Relaxed structures: Hf3V on amorphous Al2O3

The learned potential PET-MAD made the oxide and the electrode by melting and quenching. DFT then relaxed the atoms toward forces of 0.1 eV/Å.

A periodic stack of oxide and electrode (Al58Hf45O87V15), relaxed in r2SCAN:
205
Lattice="10.5 0 0 0 10.5 0 0 0 26.4801" pbc="T T T"
O 4.056 6.293 0.034
O 7.504 8.226 0.196
O 9.934 10.027 0.216
O 1.687 5.946 0.422
Al 9.757 3.15 0.468
O 6.803 5.51 0.605
O 1.041 3.11 0.928
Al 0.062 6.153 0.97
O 4.306 1.232 1.054
O 3.871 4.12 1.123
O 8.95 1.778 1.345
O 2.789 9.415 1.394
O 6.296 3.085 1.538
O 9.726 4.725 1.594
Al 3.058 5.64 1.618
O 6.537 0.027 1.685
Al 9.836 0.277 1.827
Al 7.251 1.626 1.892
Al 7.175 8.834 1.934
Al 4.724 10.164 1.903
Al 4.529 2.752 2.056
O 0.228 7.55 2.09
O 5.394 8.496 2.303
O 0.809 0.972 2.436
Al 6.919 5.646 2.381
Al 1.822 8.331 2.442
O 8.865 9.442 2.58
Al 1.37 3.057 2.674
O 3.047 7.126 2.662
O 7.741 7.212 2.679
O 2.941 2.287 2.967
O 2 4.835 2.979
O 5.337 5.796 3.177
Al 9.32 7.728 3.341
Al 2.245 0.509 3.36
O 7.732 4.425 3.415
Al 9.483 4.513 3.39
O 4.105 0.145 3.542
Al 4.592 7.44 3.528
O 7.517 1.771 3.618
O 5.127 3.037 3.831
O 1.544 9.369 3.83
O 0.084 3.241 3.949
O 9.725 6.055 4.123
Al 6.946 3.233 4.538
Al 4.763 4.733 4.592
Al 2.247 5.3 4.712
Al 3.548 2.236 4.775
O 1.913 1.341 4.956
O 3.797 6.267 4.998
O 9.77 8.264 4.996
O 4.708 8.531 4.997
O 9.827 0.616 5.1
Al 8.073 0.948 5.101
Al 0.341 9.656 5.131
Al 5.123 10.275 5.066
O 3.224 3.914 5.205
O 6.818 10.307 5.292
Al 0.383 2.114 5.595
O 6.124 4.441 5.625
Al 10.077 6.637 5.804
O 8.001 2.585 5.892
O 1.252 6.037 5.902
O 4.377 1.164 5.968
Al 4.372 7.38 6.308
O 0.894 9.439 6.733
O 9.517 5.497 7.044
O 5.786 6.677 7.006
Al 6.149 4.879 7.353
Hf 8.905 3.584 7.614
O 3.445 8.079 7.575
Hf 3.625 1.405 7.964
Hf 1.191 5.281 7.977
Al 2.155 9.266 7.988
Hf 9.8 9.412 8.188
Hf 0.985 2.394 8.754
V 8.961 6.52 8.858
Hf 6.266 7.163 8.988
Hf 6.407 1.9 9.208
V 3.041 6.986 9.271
Hf 4.135 4.142 9.453
V 7.114 4.607 9.592
V 0.695 7.39 9.605
Hf 4.501 9.698 9.99
Hf 9.211 1.421 10.261
Hf 1.223 10.174 10.378
Hf 9.749 4.392 10.577
Hf 8.033 9.158 10.581
V 4.072 1.691 10.696
Hf 2.09 5.29 11.199
V 4.755 6.291 11.183
V 7.543 6.274 11.374
V 6.384 0.709 11.614
Hf 1.462 2.323 11.764
Hf 10.198 7.228 11.845
Hf 2.653 8.182 11.92
Hf 7.222 3.301 12.089
V 3.376 0.289 12.444
Hf 5.598 8.628 12.546
Hf 4.248 3.588 12.761
V 8.355 0.801 13
V 9.736 2.958 13.271
V 9.073 5.313 13.479
Hf 0.521 10.304 13.517
Hf 8.396 8.43 13.614
Hf 3.678 6.428 14.002
Hf 5.58 1.043 14.198
Hf 1.36 4.527 14.174
V 2.735 1.733 14.294
Hf 6.47 5.928 14.283
Hf 0.494 7.456 14.727
Hf 3.398 9.307 14.917
Hf 7.764 3.162 15.172
V 6.164 8.754 15.204
Hf 0.297 2.013 15.793
Hf 4.06 3.953 15.787
Hf 8.545 0.019 15.867
V 0.891 9.683 16.35
Hf 9.852 5.085 16.55
Hf 7.961 7.445 16.518
Hf 2.174 6.287 16.661
Hf 2.981 1.051 16.89
Hf 5.861 1.924 17.075
Hf 5.019 6.801 17.184
Hf 6.985 4.742 17.833
Hf 6.19 9.556 17.784
Hf 8.66 2.334 18.03
Hf 1.6 3.571 18.078
Hf 3.079 8.868 18.087
Hf 0.028 7.78 18.405
Al 4.306 4.114 18.538
Hf 0.656 0.706 18.611
O 5.146 5.638 19.16
Al 9.295 5.141 19.288
Al 6.531 1.212 19.726
O 0.752 2.583 19.803
O 3.088 3.731 19.765
O 7.587 5.292 19.826
O 6.673 9.739 19.904
O 8.25 1.764 20.047
O 3.701 8.79 20.126
O 1.22 7.352 20.229
O 9.229 7.928 20.277
Al 6.17 6.012 20.553
O 0.353 0.273 20.756
Al 2.137 2.796 20.844
O 9.972 5.283 21.019
Al 7.837 8.762 20.978
Al 5.138 9.46 20.969
O 5.38 0.956 21.098
Al 2.713 7.705 21.136
Al 9.386 1.194 21.247
O 6.207 7.692 21.18
Al 10.354 7.001 21.288
O 2.716 1.389 21.819
O 3.397 6.325 21.888
O 8.45 10.329 21.86
Al 1.551 0.045 22.006
O 1.715 3.941 22.164
Al 10.467 4.096 22.199
Al 4.405 1.684 22.348
O 6.28 5.458 22.321
O 1.9 8.824 22.276
O 9.793 2.487 22.399
O 4.426 3.53 22.575
O 4.597 9.39 22.61
Al 3.14 4.855 22.704
O 7.996 8.127 22.707
Al 6.657 7.044 23.078
O 0.063 7.072 23.108
Al 5.997 4.035 23.32
O 7.296 2.864 23.462
Al 8.35 9.712 23.497
O 0.744 10.493 23.579
Al 0.832 8.637 23.711
O 9.815 4.574 23.777
O 5.047 1.318 23.92
Al 9.072 2.886 24.139
Al 5.197 9.33 24.198
Al 6.88 1.319 24.338
Al 9.44 6.201 24.297
O 6.813 10.024 24.288
O 8.745 0.991 24.39
O 2.929 5.255 24.461
O 7.702 6.305 24.481
O 5.616 7.596 24.501
O 9.638 8.999 24.528
Al 10.391 0.487 25.105
O 5.615 4.365 25.061
O 1.989 8.261 25.146
O 0.075 2.367 25.293
O 3.345 2.737 25.497
Al 2.635 6.639 25.537
O 4.262 10.02 25.572
Al 4.616 1.388 25.726
O 8.456 3.588 25.83
Al 3.991 4.47 25.787
Al 6.628 6.812 25.843
O 1.653 0.55 25.891
O 6.349 1.914 25.908
Al 1.737 2.285 26.018
O 9.845 6.84 25.981
Al 2.638 9.662 26.139
Al 9.172 8.52 26.164
Al 6.762 3.718 26.366

A periodic stack of oxide and electrode (Al58Hf45O87V15), relaxed in r2SCAN:
205
Lattice="10.5 0 0 0 10.5 0 0 0 26.4678" pbc="T T T"
Al 8.508 8.956 0.035
Al 2.678 6.184 0.201
O 6.035 3.526 0.289
O 8.82 4.708 0.306
Al 0.321 0.848 0.531
O 6.111 6.01 0.544
O 3.379 4.437 0.563
O 3.842 1.591 0.795
Al 5.591 1.909 0.805
O 1.583 10.145 0.871
Al 3.385 10.346 0.914
Al 2.683 2.915 1.009
O 0.916 6.16 1.01
Al 7.156 4.689 1.111
Al 0.896 8.077 1.141
Al 5.571 7.665 1.192
O 9.611 8.382 1.343
O 3.859 7.046 1.4
Al 9.951 5.412 1.573
O 4.78 9.625 1.725
O 10.159 1.553 2.009
O 6.069 1.492 2.442
O 7.91 9.927 2.368
O 8.746 6.316 2.559
O 2.201 2.792 2.699
O 7.346 4.09 2.727
O 6.523 7.855 2.676
O 1.708 8.145 2.727
Al 8.347 8.109 2.826
Al 6.134 10.181 2.782
O 10.484 4.369 2.902
Al 3.147 7.038 3.05
Al 9.094 0.55 3.065
Al 0.481 2.699 3.121
O 2.524 5.438 3.365
Al 6.605 2.684 3.816
Al 8.147 5.243 3.946
O 10.373 10.114 3.902
O 8.187 1.693 4.006
Al 3.073 3.772 4.011
O 4.891 3.687 4.153
Al 0.873 5.477 4.33
O 4.233 7.594 4.302
Al 1.111 8.818 4.307
Al 6.115 7.794 4.549
O 5.937 9.704 4.463
O 8.266 8.255 4.61
O 0.056 2.076 4.688
O 6.756 6.099 4.769
O 2.598 9.649 4.879
O 9.617 5.52 5.004
O 1.171 7.144 5.002
O 3.245 2.174 5.182
O 7.624 3.773 5.152
O 1.729 4.177 5.22
O 6.011 1.724 5.388
Al 8.95 2.56 5.486
Al 0.007 0.464 5.586
Al 2.868 0.632 5.819
Al 4.748 2.849 5.804
Al 3.84 8.553 5.822
Al 6.079 0.069 6.044
Al 6.633 4.962 6.093
O 0.173 9.139 6.071
O 5.531 8.003 6.347
Al 8.916 8.413 6.264
O 9.116 1.098 6.577
O 4.27 10.375 6.63
O 1.373 0.76 6.703
O 9.887 3.619 6.757
O 5.231 4.232 6.814
Al 9.504 5.504 6.826
Al 0.997 7.448 6.825
Al 1.365 3.882 6.924
O 2.719 7.99 7.139
O 0.865 5.658 7.218
O 7.779 5.246 7.359
Hf 6.39 8.285 8.196
Hf 8.153 0.104 8.358
Hf 0.843 10.037 8.354
Hf 9.872 2.563 8.597
Hf 4.604 0.696 8.722
V 9.164 8.017 8.767
Hf 5.131 4.006 8.93
Hf 3.179 7.883 9.245
Hf 0.716 5.489 9.385
Hf 8.137 5.551 9.387
Hf 2.283 2.841 9.517
Hf 7.349 1.941 10.591
V 5.168 9.482 10.62
Hf 5.64 6.744 10.684
Hf 2.409 0.088 10.817
Hf 9.956 0.629 10.808
Hf 0.442 8.124 10.779
V 3.203 5.08 10.9
Hf 7.799 9.111 11.1
Hf 4.588 2.502 11.379
Hf 9.879 3.76 11.438
V 6.729 4.444 11.473
Hf 8.677 6.357 12.312
Hf 3.477 7.96 12.453
Hf 2.034 2.959 12.734
V 4.238 0.184 12.788
Hf 1.282 6.078 12.884
V 7.595 3.291 13.141
Hf 4.706 5.241 13.268
Hf 6.186 7.97 13.444
Hf 1.106 9.626 13.361
Hf 6.817 0.39 13.781
Hf 9.687 1.456 13.814
Hf 4.882 2.6 14.393
Hf 10.171 4.275 14.489
Hf 8.962 8.626 14.481
Hf 3.775 9.564 14.986
Hf 1.99 1.42 15.231
Hf 7.459 5.899 15.305
Hf 2.421 4.476 15.569
Hf 4.37 6.877 15.625
Hf 7.905 2.886 15.81
Hf 1.208 7.696 15.8
V 10.478 10.367 16.114
V 6.487 8.764 16.439
Hf 5.673 0.954 16.722
V 8.225 0.226 16.82
Hf 5.397 4.254 16.979
V 10.257 5.585 16.964
Hf 0.13 2.781 17.346
V 3.307 2.409 17.492
Hf 9.05 8.038 17.642
V 7.955 4.933 17.843
V 6.487 6.929 17.803
Hf 3.886 9.204 17.812
V 1.764 0.285 17.969
Hf 2.372 5.837 18.241
Al 9.799 0.442 18.774
O 3.5 7.475 18.812
V 4.173 1.665 18.947
Hf 7.664 2.419 18.859
Hf 6.943 9.78 19.088
O 9.916 2.209 19.511
Al 10.228 5.416 19.721
O 8.678 8.538 19.743
O 6.237 7.634 19.764
O 0.483 10.018 19.776
Al 6.1 4.708 19.929
O 1.659 5.274 20.029
O 5.832 2.822 20.094
O 4.417 5.497 20.233
Al 4.559 7.298 20.218
Al 2.281 9.534 20.319
Al 7.69 7.151 20.83
Al 10.215 8.563 20.765
Al 0.265 2.756 21.034
O 1.448 7.998 20.959
Al 3.008 4.58 21.069
O 9.52 6.703 21.094
O 4.045 8.732 21.102
O 6.732 0.385 21.29
O 2.008 2.989 21.379
O 10.096 4.348 21.363
O 6.862 5.507 21.426
Al 5.784 1.921 21.645
O 2.227 10.412 21.889
O 4.271 3.715 22.159
O 7.503 8.18 22.215
O 10.034 1.636 22.25
O 10.066 9.425 22.335
O 4.368 1.139 22.435
O 7.091 2.867 22.53
O 2.875 5.793 22.465
Al 2.01 7.314 22.5
Al 3.917 9.799 22.54
Al 9.877 5.645 22.567
Al 6.997 9.737 22.642
Al 3.079 2.368 22.741
Al 0.772 0.268 22.87
Al 8.489 1.905 23.022
Al 6.895 4.642 22.973
O 0.418 6.941 23.314
O 2.972 8.465 23.476
O 8.513 5.105 23.648
O 5.488 9.608 23.628
O 1.671 1.593 23.708
Al 3.906 4.911 23.665
O 7.925 0.368 23.751
Al 10.106 8.485 23.851
O 5.66 4.788 24.234
O 3.092 3.453 24.306
O 0.823 9.719 24.445
O 0.338 4.235 24.577
O 8.623 2.572 24.77
Al 1.481 2.966 24.78
Al 2.355 9.015 25.011
Al 9.2 4.244 25.072
O 8.961 8.205 25.054
O 3.724 5.965 25.197
Al 7.98 1.061 25.386
Al 5.558 9.773 25.382
O 3.802 9.812 25.722
O 6.322 0.851 25.991
Al 5.002 4.929 26.021
O 1.918 7.813 26.16
O 9.192 0.228 26.349
O 6.608 8.716 26.424
O 1.285 2.311 26.456

A periodic stack of oxide and electrode (Al58Hf45O87V15), relaxed in r2SCAN:
205
Lattice="10.5 0 0 0 10.5 0 0 0 26.9052" pbc="T T T"
O 4.866 2.255 0.037
O 6.919 4.069 0.245
O 10.366 7.358 0.187
Al 5.23 3.962 0.468
Al 5.949 8.413 0.564
O 5.95 10.163 0.575
O 0.48 1.649 0.685
Al 2.491 5.374 0.845
O 7.766 8.178 0.809
O 4.066 8.341 0.939
Al 0.641 3.419 0.971
Al 5.812 1.216 1.237
O 0.691 9.549 1.3
Al 7.898 3.654 1.591
O 2.285 3.73 1.693
O 7.414 1.892 1.911
O 9.661 3.909 1.865
O 1.769 6.58 1.954
Al 0.422 7.805 1.958
Al 0.803 0.615 2.134
O 4.862 4.137 2.249
O 5.995 7.235 2.29
O 4.709 1.541 2.603
O 9.401 6.964 2.633
Al 4.308 7.892 2.638
Al 7.804 7.861 2.635
Al 3.463 2.931 2.78
O 7.555 4.934 2.786
O 2.278 1.163 2.855
Al 5.837 5.453 2.968
Al 8.2 0.843 3.127
O 9.981 0.822 3.247
O 7.661 9.648 3.164
Al 9.468 5.229 3.293
Al 3.706 0.365 3.457
O 3.755 6.504 3.548
O 4.278 9.243 3.733
O 0.755 5.017 3.81
Al 1.905 6.466 3.812
O 0.99 8.069 3.803
O 2.962 3.262 4.547
O 7.603 7.567 4.53
O 5.791 5.595 4.691
O 8.102 1.353 4.823
Al 1.28 3.819 5.037
O 8.89 5.039 5.04
Al 7.677 9.279 4.964
O 3.958 0.724 5.128
Al 10.01 0.897 5.104
Al 7.415 5.992 5.31
Al 0.368 8.78 5.32
O 10.473 2.61 5.396
O 9.335 9.666 5.353
O 2.413 6.327 5.546
Al 4.242 6.263 5.483
Al 4.674 9.64 5.723
O 1.134 10.387 5.655
Al 3.816 2.308 5.89
O 6.406 10.096 5.871
O 5.531 2.585 6.231
O 4.601 7.89 6.214
Al 7.068 1.549 6.316
Al 9.53 3.932 6.442
O 0.752 4.633 6.534
O 0.165 7.568 6.58
O 7.869 3.223 6.814
O 4.38 4.916 6.752
O 6.965 5.705 6.959
Al 1.37 6.265 7.042
O 2.528 2.002 7.095
Al 2.049 0.138 7.21
Al 6.064 4.072 7.267
O 3.82 10.116 7.346
Hf 4.156 8.277 8.36
Hf 9.894 7.942 8.506
Hf 3.654 5.081 8.627
Hf 7.465 10.042 8.579
Hf 1.172 2.321 8.738
Hf 6.974 6.79 8.657
Hf 8.237 2.737 8.891
Hf 4.1 0.789 9.457
Hf 10.38 4.946 9.72
V 1.146 9.823 9.658
Hf 1.845 7.211 9.879
V 9.617 0.737 10.274
Hf 5.848 3.847 10.424
V 5.877 8.879 10.357
V 4.893 6.586 10.528
Hf 2.731 3.631 10.997
Hf 6.808 0.946 11.073
Hf 7.925 5.977 11.222
Hf 8.546 8.862 11.233
Hf 1.786 0.921 11.445
V 0.042 2.835 11.63
Hf 3.626 9.149 11.707
V 8.472 3.296 11.929
Hf 2.935 6.152 12.437
Hf 0.7 8.587 12.497
Hf 4.311 1.563 12.946
Hf 10.386 5.559 12.906
V 4.856 4.194 13.055
Hf 9.466 0.616 13.239
Hf 5.671 7.295 13.154
V 7.048 2.156 13.632
Hf 6.503 9.936 13.774
Hf 1.95 3.525 13.909
Hf 7.388 5.155 13.9
V 8.667 8.022 13.975
Hf 1.916 0.446 14.45
Hf 9.338 3.265 14.853
Hf 1.77 6.984 14.913
Hf 4.466 5.288 15.346
V 6.206 2.978 15.352
Hf 4.076 8.775 15.384
V 9.656 6.492 15.581
V 6.654 7.811 15.692
V 5.013 0.849 15.832
V 3.344 2.456 15.851
Hf 10.49 9.347 15.993
Hf 8.041 0.643 16.145
V 0.716 4.806 16.092
Hf 7.428 4.968 16.838
Hf 0.437 1.881 16.887
Hf 2.767 0.111 17.338
Hf 8.483 7.698 17.699
Hf 2.672 4.647 17.824
Hf 1.244 7.392 17.815
Hf 5.997 9.746 17.808
Hf 5.189 2.941 17.863
Hf 4.782 6.92 17.862
Hf 9.935 4.933 18.495
Hf 8.147 2.524 18.613
Hf 9.529 10.303 18.684
Al 7.048 5.585 19.346
O 6.2 2.404 19.838
O 9.504 3.444 19.935
O 5.827 9.908 19.949
O 2.094 4.861 19.957
O 4.417 7.459 20.021
O 1.551 7.777 19.964
Al 2.863 6.519 20.059
Al 9.204 6.891 20.548
O 8.782 8.615 20.531
Al 6.635 0.831 20.578
Al 10.215 1.978 20.711
O 1.467 2.203 20.685
O 3.113 10.071 20.697
O 0.225 10.419 20.734
Al 4.606 8.999 20.815
O 8.412 0.858 20.886
Al 1.531 9.236 20.87
O 7.707 5.96 21.007
O 3.797 2.622 21.171
Al 2.327 3.665 21.154
Al 2.77 1.179 21.349
Al 5.465 3.116 21.561
Al 9.223 9.906 21.569
O 5.257 4.978 21.732
O 2.836 6.465 21.957
O 5.79 1.088 22.102
O 7.188 3.356 22.134
O 10.114 6.661 22.127
Al 7.011 5.144 22.406
O 4.761 8.492 22.52
O 10.132 2.421 22.614
Al 4.574 6.443 22.631
O 1.367 8.741 22.593
Al 1.311 6.978 22.709
O 2.034 0.796 22.926
O 2.091 3.754 22.925
Al 8.55 2.955 23.175
O 9.516 9.922 23.292
O 6.341 6.509 23.384
O 5.044 3.148 23.607
O 8.542 4.739 23.608
Al 5.925 1.659 23.749
Al 1.282 2.248 23.733
Al 9.486 6.192 23.744
Al 0.891 10.046 23.796
Al 3.525 3.924 24.032
Al 5.01 9.414 24.047
O 7.7 1.575 24.169
O 3.931 5.674 24.218
O 0.674 6.314 24.299
O 6.837 9.262 24.379
O 4.796 0.591 24.622
Al 8.339 10.404 24.556
Al 6.923 7.465 24.697
O 0.473 1.092 24.84
O 2.737 2.668 25.047
O 8.653 7.272 24.96
O 3.988 8.452 25.088
O 1.235 9.199 25.362
Al 4.162 6.643 25.721
Al 3.7 1.399 25.855
Al 0.868 6.419 26.03
O 9.216 9.973 26.035
O 5.888 7.186 26.094
Al 0.641 0.168 26.392
O 2.479 6.983 26.388
Al 2.813 8.892 26.383
Al 9.026 8.278 26.513
O 2.699 0.195 26.628
O 1.023 4.799 26.756
O 4.071 5.182 26.869

A periodic stack of oxide and electrode (Al58Hf45O87V15), relaxed in r2SCAN:
205
Lattice="10.5 0 0 0 10.5 0 0 0 27.4314" pbc="T T T"
O 4.61 3.001 0.056
O 4.913 0.085 0.495
Al 3.785 1.524 0.469
Al 9.486 5.491 0.481
O 5.943 7.698 0.538
Al 2.321 6.06 0.593
O 8.929 3.757 0.676
Al 9.496 9.87 0.681
Al 6.113 3.54 0.8
Al 4.418 8.711 0.793
O 1.092 9.538 0.933
Al 6.598 0.348 0.992
O 9.867 1.067 1.002
O 0.645 5.478 1.036
O 7.048 2.055 1.118
O 8.372 6.464 1.242
O 3.129 7.479 1.364
Al 1.213 1.219 1.452
Al 6.774 6.633 1.725
Al 8.846 2.35 1.779
O 5.817 5.019 1.842
O 3.11 1.727 2.098
O 9.499 8.958 2.197
O 2.714 5 2.257
O 0.579 2.749 2.441
Al 0.988 4.525 2.55
O 4.216 9.278 2.577
O 6.897 10.092 2.609
Al 0.702 9.17 2.727
Al 4.343 5.146 2.933
O 1.057 0.335 3.092
Al 3.32 7.847 3.071
O 7.024 7.508 3.284
Al 8.117 8.92 3.271
O 8.322 2.195 3.425
Al 3.766 2.261 3.637
Al 5.398 10.031 3.628
O 4.517 6.741 3.664
O 1.709 8.075 3.847
O 5.231 1.276 3.889
O 0.02 4.93 3.902
Al 0.769 1.79 4.02
O 4.511 3.832 4.082
Al 6.949 1.836 4.438
O 2.29 2.538 4.638
O 9.123 9.29 4.676
Al 6.015 7.34 4.802
O 5.419 9.019 5.038
O 10.388 1.261 5.412
O 7.242 0.43 5.458
Al 9.934 5.059 5.536
O 2.457 5.654 5.487
Al 1.545 7.141 5.482
O 6.583 3.025 5.647
O 5.805 5.807 5.651
Al 2.276 3.933 5.809
Al 5.264 4.156 5.793
O 10.331 6.829 5.784
Al 8.945 0.26 5.904
O 7.587 7.429 5.906
Al 9.162 8.12 6.028
O 0.55 3.829 6.289
O 8.442 4.744 6.441
O 3.777 3.882 6.781
Al 10.461 2.288 6.888
Al 7.14 6.022 6.979
Hf 5.619 10.229 6.978
O 8.769 1.858 7.14
O 2.106 7.601 7.109
O 9.478 9.492 7.125
Al 7.546 3.281 7.239
Hf 3.44 6.034 7.612
O 6.113 4.424 7.686
O 0.971 1.74 8.133
V 3.292 8.871 8.158
V 5.104 8.024 8.498
V 2.663 0.95 8.711
V 7.566 1.117 8.739
Hf 5.055 2.787 8.812
Hf 7.482 8.477 8.899
Al 10.059 9.637 8.949
Hf 1.074 7.215 9.204
Hf 6.298 5.683 9.615
Hf 5.144 10.348 10.018
Hf 0.169 1.732 10.099
Hf 1.885 4.504 10.194
Hf 9.42 5.505 10.223
V 8.17 0.18 10.503
V 3.01 1.835 10.662
Hf 3.735 7.149 10.659
Hf 1.819 9.691 10.837
Hf 7.584 2.877 10.938
Hf 4.671 4.226 11.511
V 6.371 8.247 11.503
Hf 9.161 8.376 11.52
Hf 1.179 6.785 12.126
Hf 5.051 1.617 12.495
Hf 10.295 3.591 12.52
Hf 7.427 5.622 12.477
V 9.484 1.09 12.75
V 7.297 0.043 12.777
Hf 2.02 1.325 13.111
Hf 3.92 9.273 13.09
Hf 4.665 6.459 13.621
Hf 2.453 4.353 13.761
Hf 7.669 2.87 14.109
Hf 7.363 8.25 14.237
Hf 0.104 9.386 14.206
Hf 9.786 6.098 14.282
V 5.07 3.647 14.48
Hf 5.494 0.528 15.094
Hf 0.302 2.013 15.268
Hf 1.977 7.131 15.431
V 4.643 8.28 15.582
Hf 8.266 0.326 15.669
Hf 6.762 5.858 15.677
Hf 2.604 10.299 15.79
V 4.035 5.127 15.915
V 3.403 2.318 16.023
Hf 9.189 4.461 16.741
Hf 1.644 4.34 16.768
Hf 9.307 7.548 16.82
Hf 6.616 2.806 16.996
V 10.252 10.234 17.1
Hf 6.543 8.641 17.303
V 9.428 2.114 17.623
Hf 4.107 6.906 17.85
Hf 4.575 0.511 18.036
Hf 1.643 8.741 18.13
Hf 1.739 1.44 18.179
Hf 4.051 3.749 18.392
O 9.084 6.125 18.517
Hf 6.9 5.713 18.642
Hf 7.953 0.493 18.812
Al 0.474 3.753 19.296
Al 10.178 6.703 19.801
O 0.925 8.048 19.954
O 3.196 1.106 20.078
O 0.704 5.285 20.282
O 3.359 4.001 20.437
O 0.817 2.429 20.669
O 8.904 0.432 20.785
Al 5.001 5.002 20.786
O 6.899 5.783 20.851
O 9.027 7.535 20.915
Al 2.575 2.583 21.23
Al 9.618 2.044 21.266
Al 2.208 5.336 21.329
Al 9.171 9.288 21.379
Al 3.943 0.245 21.49
O 8.635 3.453 21.481
O 3.82 6.152 21.592
Al 1.474 8.441 21.562
O 3.112 9.094 21.689
Al 7.474 7.167 21.919
Al 7.433 4.5 22.036
O 5.737 3.901 22.151
O 1.48 6.819 22.279
O 5.425 10.442 22.283
O 3.704 1.833 22.439
Al 4.06 7.672 22.445
O 5.805 7.751 22.447
O 0.208 9.397 22.385
O 2.041 3.941 22.488
O 7.968 8.88 22.607
O 9.796 1.804 23.094
Al 6.359 9.31 23.118
O 7.881 5.889 23.188
Al 5.215 2.545 23.256
Al 0.88 6.223 23.816
O 6.721 1.858 23.855
O 10.245 4.9 23.936
Al 8.351 1.436 24.146
Al 10.363 3.162 24.134
Al 2.645 3.866 24.13
O 3.522 8.034 24.12
Al 10.328 9.324 24.134
O 10.206 7.506 24.342
O 2.356 5.576 24.531
O 4.314 3.507 24.598
Al 8.818 6.305 24.677
O 8.829 10.247 24.659
O 1.474 2.614 24.78
O 6.012 9.221 24.909
Al 4.215 9.444 25.038
O 3.602 0.525 25.144
O 9.013 2.679 25.288
O 1.095 9.949 25.285
O 5.12 6.146 25.396
Al 2.003 1.033 25.514
Al 3.326 6.736 25.573
O 7.679 7.497 25.56
Al 8.158 9.16 25.922
Al 4.816 4.441 26.092
Al 5.947 7.53 26.075
O 9.105 5.351 26.171
Al 8.301 3.797 26.413
O 4.154 8.376 26.466
O 6.595 4.152 26.616
O 1.783 7.228 26.552
Al 1.02 8.767 26.731
O 9.759 8.806 26.716
O 3.43 5.319 26.89
O 2.098 1.35 27.276
O 7.775 10.052 27.414
